Relaxed structures from a DFT study of B on C's site at the Lomer edge dislocation in C (Fd-3m)

They can include metastable forms and reference structures, such as a clean host or a free molecule. Learned potentials proposed many of the starting structures, and made any amorphous part.

The defect in the dipole's cell (BC559, charge -1), relaxed in r2SCAN:
560
Lattice="12.608 -12.6352 -1.2587 12.6073 12.6352 1.2585 0 0 10.0687" pbc="T T T"
C 12.604 -11.274 -0.001
C 13.978 -10.38 -0.001
C 11.466 -10.337 -0.001
C 12.907 -7.667 -0.001
C 15.445 -7.688 -0.001
C 7.976 -7.566 -0.001
C 10.435 -7.632 -0.001
C 11.685 -6.759 -0.001
C 14.189 -6.772 -0.001
C 16.753 -6.781 -0.001
C 6.722 -6.733 -0.001
C 9.223 -6.739 -0.001
C 5.481 -4.229 -0.001
C 7.963 -4.229 -0.001
C 10.399 -4.131 -0.001
C 12.866 -4.07 -0.001
C 15.41 -4.04 -0.007
C 18.019 -3.967 0.001
C 20.644 -3.974 -0.005
C 6.722 -3.431 -0.001
C 4.309 -3.303 -0.001
C 9.135 -3.303 -0.001
C 11.558 -3.19 -0.001
C 14.063 -3.149 -0.001
C 16.637 -3.093 0.002
C 22.013 -3.09 -0.001
C 19.347 -2.998 0.004
C 5.922 -0.846 -0.001
C 7.522 -0.846 -0.001
C 0.979 -0.473 0
C 3.493 -0.545 -0.001
C 9.951 -0.545 -0.001
C 12.466 -0.473 0
C 15.004 -0.425 0
C 23.658 -0.424 -0.001
C 17.589 -0.284 -0.029
C 21.047 -0.314 0.001
C 12.462 -12.161 1.258
C 14.063 -9.485 1.258
C 11.557 -9.444 1.258
C 12.865 -8.564 1.258
C 15.412 -8.601 1.258
C 10.398 -8.502 1.258
C 6.722 -5.898 1.258
C 9.223 -5.892 1.258
C 11.686 -5.875 1.258
C 14.19 -5.864 1.258
C 16.753 -5.852 1.258
C 19.33 -5.846 1.258
C 5.469 -5.065 1.258
C 7.975 -5.065 1.258
C 10.435 -5.001 1.258
C 12.908 -4.967 1.258
C 15.444 -4.948 1.258
C 18.035 -4.901 1.258
C 6.722 -2.623 1.258
C 4.376 -2.436 1.258
C 9.068 -2.436 1.258
C 11.467 -2.297 1.258
C 13.975 -2.252 1.258
C 16.558 -2.207 1.258
C 22.084 -2.182 1.258
C 19.363 -2.071 1.258
C 5.636 -1.673 1.258
C 7.808 -1.673 1.258
C 3.313 -1.433 1.258
C 10.13 -1.433 1.258
C 12.605 -1.361 1.258
C 15.144 -1.32 1.258
C 23.519 -1.311 1.258
B 17.801 -1.193 1.258
C 20.884 -1.204 1.258
C 5.166 1.19 1.258
C 8.278 1.19 1.258
C 2.531 1.311 1.258
C 10.913 1.31 1.258
C 13.449 1.36 1.258
C 15.924 1.433 1.258
C 22.735 1.434 1.258
C 18.241 1.679 1.258
C 20.41 1.674 1.258
C 6.722 2.076 1.258
C 3.974 2.186 1.258
C 9.47 2.185 1.258
C 12.074 2.254 1.258
C 14.586 2.298 1.258
C 16.982 2.441 1.258
C 21.672 2.437 1.258
C 19.327 2.627 1.258
C 5.427 4.906 1.258
C 8.017 4.906 1.258
C 10.606 4.947 1.258
C 13.143 4.969 1.258
C 15.615 5.005 1.258
C 18.076 5.069 1.258
C 6.722 5.849 1.258
C 9.3 5.853 1.258
C 11.862 5.864 1.258
C 14.365 5.878 1.258
C 16.828 5.896 1.258
C 15.652 8.505 1.258
C 10.64 8.602 1.257
C 13.185 8.566 1.258
C 14.493 9.446 1.258
C 11.988 9.487 1.258
C 12.604 -11.274 2.516
C 13.978 -10.38 2.516
C 11.467 -10.337 2.516
C 12.907 -7.667 2.516
C 15.445 -7.688 2.517
C 7.976 -7.566 2.517
C 10.435 -7.631 2.516
C 11.686 -6.758 2.516
C 14.189 -6.772 2.517
C 16.753 -6.781 2.516
C 6.722 -6.733 2.517
C 9.223 -6.739 2.517
C 5.481 -4.229 2.517
C 7.963 -4.229 2.517
C 10.399 -4.131 2.516
C 12.866 -4.07 2.517
C 15.41 -4.04 2.523
C 18.019 -3.967 2.515
C 20.644 -3.975 2.521
C 6.722 -3.431 2.517
C 4.309 -3.303 2.517
C 9.134 -3.303 2.517
C 11.558 -3.19 2.517
C 14.063 -3.149 2.517
C 16.637 -3.093 2.513
C 22.013 -3.09 2.517
C 19.347 -2.998 2.512
C 5.922 -0.846 2.517
C 7.522 -0.846 2.517
C 0.979 -0.472 2.517
C 3.493 -0.545 2.517
C 9.951 -0.545 2.517
C 12.466 -0.473 2.516
C 15.004 -0.425 2.515
C 23.658 -0.424 2.516
C 17.589 -0.284 2.545
C 21.047 -0.314 2.515
C 4.999 0.313 2.517
C 8.445 0.313 2.517
C 2.39 0.426 2.517
C 11.054 0.426 2.517
C 13.592 0.473 2.516
C 16.11 0.548 2.525
C 22.553 0.545 2.516
C 20.12 0.847 2.518
C 18.519 0.861 2.53
C 6.722 3 2.517
C 4.041 3.09 2.517
C 9.403 3.09 2.517
C 11.988 3.15 2.516
C 14.493 3.192 2.516
C 16.916 3.308 2.517
C 21.741 3.305 2.516
C 19.329 3.437 2.517
C 5.409 3.973 2.517
C 8.035 3.972 2.517
C 10.64 4.034 2.516
C 13.186 4.072 2.516
C 15.652 4.135 2.517
C 18.088 4.234 2.517
C 20.57 4.234 2.516
C 16.828 6.743 2.516
C 9.299 6.782 2.517
C 11.862 6.773 2.516
C 14.365 6.761 2.516
C 15.616 7.634 2.516
C 8.019 7.73 2.517
C 10.606 7.689 2.517
C 13.143 7.669 2.516
C 14.583 10.339 2.516
C 12.074 10.383 2.517
C 13.446 11.275 2.517
C 12.463 -12.161 3.775
C 14.064 -9.485 3.775
C 11.558 -9.444 3.775
C 12.865 -8.564 3.775
C 15.412 -8.601 3.775
C 10.399 -8.501 3.775
C 6.722 -5.897 3.775
C 9.223 -5.892 3.775
C 11.686 -5.875 3.775
C 14.189 -5.865 3.777
C 16.753 -5.852 3.775
C 19.33 -5.847 3.775
C 5.469 -5.064 3.775
C 7.975 -5.064 3.775
C 10.435 -5.001 3.775
C 12.907 -4.968 3.775
C 15.442 -4.95 3.777
C 18.036 -4.902 3.773
C 6.722 -2.623 3.775
C 4.376 -2.436 3.775
C 9.068 -2.436 3.775
C 11.469 -2.297 3.775
C 13.979 -2.253 3.775
C 16.58 -2.181 3.773
C 22.077 -2.184 3.775
C 19.335 -2.074 3.773
C 5.636 -1.673 3.775
C 7.808 -1.673 3.775
C 3.313 -1.433 3.775
C 10.131 -1.433 3.775
C 12.606 -1.36 3.775
C 15.141 -1.308 3.774
C 23.518 -1.309 3.775
C 17.761 -1.17 3.782
C 20.881 -1.19 3.775
C 5.166 1.19 3.775
C 8.278 1.19 3.775
C 2.531 1.311 3.775
C 10.912 1.31 3.775
C 13.448 1.362 3.775
C 15.918 1.44 3.776
C 22.736 1.434 3.774
C 18.245 1.689 3.779
C 20.413 1.677 3.775
C 6.722 2.076 3.775
C 3.974 2.186 3.775
C 9.469 2.186 3.775
C 12.074 2.255 3.775
C 14.583 2.302 3.777
C 16.982 2.444 3.777
C 21.674 2.439 3.775
C 19.331 2.633 3.779
C 5.427 4.906 3.775
C 8.017 4.906 3.775
C 10.606 4.947 3.775
C 13.143 4.969 3.775
C 15.615 5.006 3.775
C 18.076 5.07 3.775
C 6.722 5.849 3.775
C 9.3 5.853 3.775
C 11.862 5.865 3.775
C 14.365 5.878 3.775
C 16.828 5.897 3.775
C 15.652 8.505 3.775
C 10.64 8.602 3.776
C 13.185 8.566 3.775
C 14.493 9.446 3.775
C 11.988 9.487 3.775
C 12.604 -11.274 5.034
C 13.978 -10.38 5.034
C 11.467 -10.336 5.034
C 12.907 -7.667 5.034
C 15.445 -7.688 5.034
C 7.977 -7.564 5.034
C 10.435 -7.631 5.034
C 11.686 -6.758 5.034
C 14.188 -6.772 5.034
C 16.753 -6.781 5.034
C 6.722 -6.732 5.034
C 9.224 -6.738 5.034
C 5.481 -4.229 5.034
C 7.963 -4.229 5.034
C 10.399 -4.131 5.034
C 12.867 -4.07 5.034
C 15.412 -4.033 5.034
C 18.018 -3.968 5.032
C 20.643 -3.972 5.034
C 6.722 -3.431 5.034
C 4.309 -3.302 5.034
C 9.135 -3.303 5.034
C 11.559 -3.19 5.034
C 14.064 -3.148 5.034
C 16.648 -3.085 5.032
C 22.01 -3.088 5.034
C 19.332 -2.995 5.032
C 5.922 -0.846 5.034
C 7.522 -0.846 5.034
C 0.979 -0.472 5.034
C 3.493 -0.545 5.034
C 9.951 -0.545 5.034
C 12.465 -0.472 5.034
C 14.999 -0.423 5.033
C 23.659 -0.424 5.033
C 17.606 -0.31 5.04
C 21.05 -0.311 5.033
C 4.999 0.313 5.034
C 8.445 0.313 5.034
C 2.39 0.426 5.034
C 11.053 0.426 5.034
C 13.588 0.475 5.034
C 22.555 0.547 5.033
C 16.099 0.552 5.036
C 18.527 0.854 5.035
C 20.127 0.85 5.034
C 6.722 3 5.034
C 4.041 3.09 5.034
C 9.403 3.09 5.034
C 11.987 3.15 5.034
C 14.492 3.194 5.034
C 16.916 3.309 5.034
C 21.742 3.306 5.034
C 19.331 3.439 5.035
C 5.409 3.973 5.034
C 8.035 3.972 5.034
C 10.64 4.034 5.034
C 13.185 4.073 5.034
C 15.651 4.137 5.034
C 18.088 4.235 5.034
C 20.571 4.235 5.035
C 16.828 6.744 5.034
C 9.3 6.781 5.035
C 11.862 6.773 5.034
C 14.365 6.761 5.034
C 15.616 7.635 5.034
C 8.021 7.728 5.034
C 10.607 7.689 5.034
C 13.143 7.669 5.034
C 14.582 10.339 5.034
C 12.072 10.382 5.034
C 13.445 11.276 5.034
C 12.463 -12.161 6.292
C 14.063 -9.486 6.292
C 11.557 -9.444 6.292
C 12.865 -8.564 6.292
C 15.412 -8.601 6.292
C 10.398 -8.502 6.292
C 6.722 -5.897 6.292
C 9.223 -5.892 6.293
C 11.686 -5.875 6.292
C 14.189 -5.863 6.292
C 16.753 -5.851 6.292
C 19.33 -5.846 6.292
C 5.469 -5.064 6.292
C 7.975 -5.064 6.292
C 10.436 -5.001 6.292
C 12.908 -4.967 6.292
C 15.445 -4.945 6.292
C 18.035 -4.902 6.292
C 6.722 -2.623 6.292
C 4.376 -2.436 6.292
C 9.068 -2.436 6.292
C 11.469 -2.297 6.292
C 13.98 -2.253 6.292
C 16.583 -2.183 6.292
C 22.076 -2.184 6.292
C 19.331 -2.074 6.292
C 5.636 -1.673 6.292
C 7.808 -1.673 6.292
C 3.313 -1.433 6.292
C 10.131 -1.433 6.292
C 12.606 -1.359 6.292
C 15.14 -1.307 6.292
C 23.518 -1.308 6.292
C 17.772 -1.182 6.292
C 20.883 -1.188 6.292
C 5.166 1.19 6.292
C 8.278 1.19 6.292
C 2.531 1.31 6.292
C 10.912 1.311 6.292
C 13.447 1.363 6.292
C 15.919 1.438 6.292
C 22.736 1.435 6.292
C 18.243 1.68 6.292
C 20.414 1.677 6.292
C 6.722 2.076 6.292
C 3.974 2.186 6.292
C 9.469 2.185 6.292
C 12.073 2.255 6.292
C 14.582 2.302 6.292
C 16.982 2.443 6.292
C 21.675 2.44 6.292
C 19.33 2.629 6.292
C 5.427 4.906 6.293
C 8.017 4.906 6.293
C 10.606 4.947 6.293
C 13.143 4.97 6.292
C 15.615 5.007 6.292
C 18.076 5.071 6.292
C 6.722 5.849 6.292
C 9.3 5.853 6.293
C 11.862 5.865 6.292
C 14.365 5.879 6.292
C 16.828 5.897 6.292
C 15.652 8.505 6.292
C 10.639 8.603 6.292
C 13.185 8.566 6.292
C 14.492 9.446 6.292
C 11.987 9.487 6.292
C 17.606 -0.31 7.544
C 16.1 0.552 7.549
C 18.527 0.854 7.549
C 19.331 3.439 7.549
C 20.571 4.235 7.55
C 12.604 -11.274 7.551
C 13.978 -10.38 7.551
C 11.466 -10.337 7.551
C 12.907 -7.668 7.55
C 15.445 -7.688 7.551
C 7.976 -7.566 7.551
C 10.435 -7.631 7.551
C 11.685 -6.759 7.551
C 14.188 -6.772 7.55
C 16.753 -6.781 7.551
C 6.722 -6.733 7.551
C 9.223 -6.739 7.551
C 5.481 -4.229 7.551
C 7.963 -4.229 7.551
C 10.399 -4.131 7.551
C 12.867 -4.07 7.551
C 15.412 -4.033 7.551
C 18.018 -3.968 7.552
C 20.643 -3.972 7.551
C 6.722 -3.431 7.551
C 4.309 -3.302 7.551
C 9.135 -3.303 7.551
C 11.559 -3.19 7.551
C 14.064 -3.148 7.551
C 16.648 -3.085 7.552
C 22.01 -3.088 7.551
C 19.332 -2.995 7.552
C 5.922 -0.846 7.551
C 7.522 -0.846 7.551
C 0.979 -0.472 7.551
C 3.493 -0.545 7.551
C 9.951 -0.545 7.551
C 12.465 -0.472 7.551
C 14.999 -0.423 7.551
C 23.659 -0.424 7.551
C 21.05 -0.311 7.551
C 4.998 0.313 7.551
C 8.445 0.313 7.551
C 2.39 0.426 7.551
C 11.053 0.426 7.551
C 13.588 0.475 7.551
C 22.555 0.547 7.551
C 20.127 0.85 7.551
C 6.722 2.999 7.551
C 4.041 3.09 7.551
C 9.403 3.09 7.551
C 11.988 3.15 7.551
C 14.492 3.194 7.551
C 16.916 3.309 7.55
C 21.742 3.306 7.551
C 5.409 3.972 7.551
C 8.035 3.972 7.551
C 10.64 4.034 7.551
C 13.185 4.073 7.551
C 15.651 4.136 7.55
C 18.088 4.235 7.55
C 16.828 6.744 7.551
C 9.299 6.782 7.551
C 11.861 6.773 7.551
C 14.365 6.761 7.551
C 15.616 7.635 7.551
C 8.018 7.731 7.551
C 10.606 7.69 7.551
C 13.143 7.669 7.551
C 14.582 10.339 7.551
C 12.071 10.382 7.551
C 13.445 11.276 7.551
C 12.462 -12.161 8.809
C 14.063 -9.485 8.809
C 11.557 -9.444 8.81
C 12.865 -8.564 8.809
C 15.412 -8.601 8.809
C 10.398 -8.502 8.81
C 6.722 -5.898 8.809
C 9.223 -5.892 8.809
C 11.686 -5.875 8.809
C 14.189 -5.865 8.807
C 16.753 -5.852 8.809
C 19.33 -5.847 8.809
C 5.469 -5.065 8.809
C 7.975 -5.065 8.809
C 10.435 -5.001 8.809
C 12.907 -4.968 8.809
C 15.442 -4.95 8.808
C 18.036 -4.902 8.811
C 6.722 -2.623 8.809
C 4.376 -2.436 8.81
C 9.068 -2.436 8.809
C 11.469 -2.297 8.809
C 13.979 -2.253 8.809
C 16.58 -2.181 8.811
C 22.077 -2.184 8.81
C 19.335 -2.074 8.811
C 5.636 -1.673 8.809
C 7.808 -1.673 8.809
C 3.313 -1.433 8.81
C 10.131 -1.433 8.809
C 12.606 -1.36 8.81
C 15.141 -1.308 8.81
C 23.518 -1.309 8.809
C 17.762 -1.17 8.802
C 20.881 -1.19 8.81
C 5.166 1.19 8.809
C 8.278 1.19 8.81
C 2.531 1.31 8.81
C 10.912 1.31 8.81
C 13.448 1.362 8.81
C 15.918 1.44 8.808
C 22.736 1.434 8.81
C 18.245 1.689 8.805
C 20.413 1.677 8.809
C 6.722 2.076 8.809
C 3.974 2.186 8.809
C 9.47 2.185 8.81
C 12.074 2.255 8.81
C 14.583 2.302 8.808
C 16.982 2.444 8.807
C 21.674 2.439 8.809
C 19.331 2.633 8.805
C 5.427 4.906 8.809
C 8.017 4.906 8.809
C 10.606 4.947 8.809
C 13.143 4.969 8.81
C 15.615 5.006 8.809
C 18.076 5.07 8.809
C 6.722 5.849 8.81
C 9.3 5.853 8.809
C 11.862 5.864 8.809
C 14.365 5.878 8.809
C 16.828 5.897 8.809
C 15.652 8.505 8.809
C 10.639 8.603 8.809
C 13.185 8.566 8.809
C 14.493 9.446 8.809
C 11.987 9.487 8.809
C 4.999 0.313 10.068
C 8.445 0.313 10.068
C 2.39 0.426 10.068
C 11.054 0.426 10.068
C 13.592 0.473 10.068
C 16.11 0.548 10.059
C 22.553 0.545 10.068
C 20.12 0.847 10.067
C 18.519 0.861 10.055
C 6.722 3 10.068
C 4.041 3.09 10.068
C 9.403 3.09 10.068
C 11.988 3.15 10.068
C 14.493 3.192 10.068
C 16.916 3.308 10.068
C 21.74 3.305 10.068
C 19.329 3.437 10.068
C 5.409 3.973 10.068
C 8.035 3.972 10.068
C 10.64 4.034 10.068
C 13.186 4.072 10.068
C 15.652 4.135 10.068
C 18.088 4.234 10.068
C 20.57 4.234 10.068
C 16.828 6.743 10.068
C 9.3 6.781 10.067
C 11.862 6.773 10.068
C 14.365 6.761 10.068
C 15.616 7.634 10.068
C 8.021 7.728 10.067
C 10.607 7.689 10.068
C 13.143 7.669 10.068
C 14.582 10.339 10.068
C 12.072 10.382 10.068
C 13.445 11.276 10.068
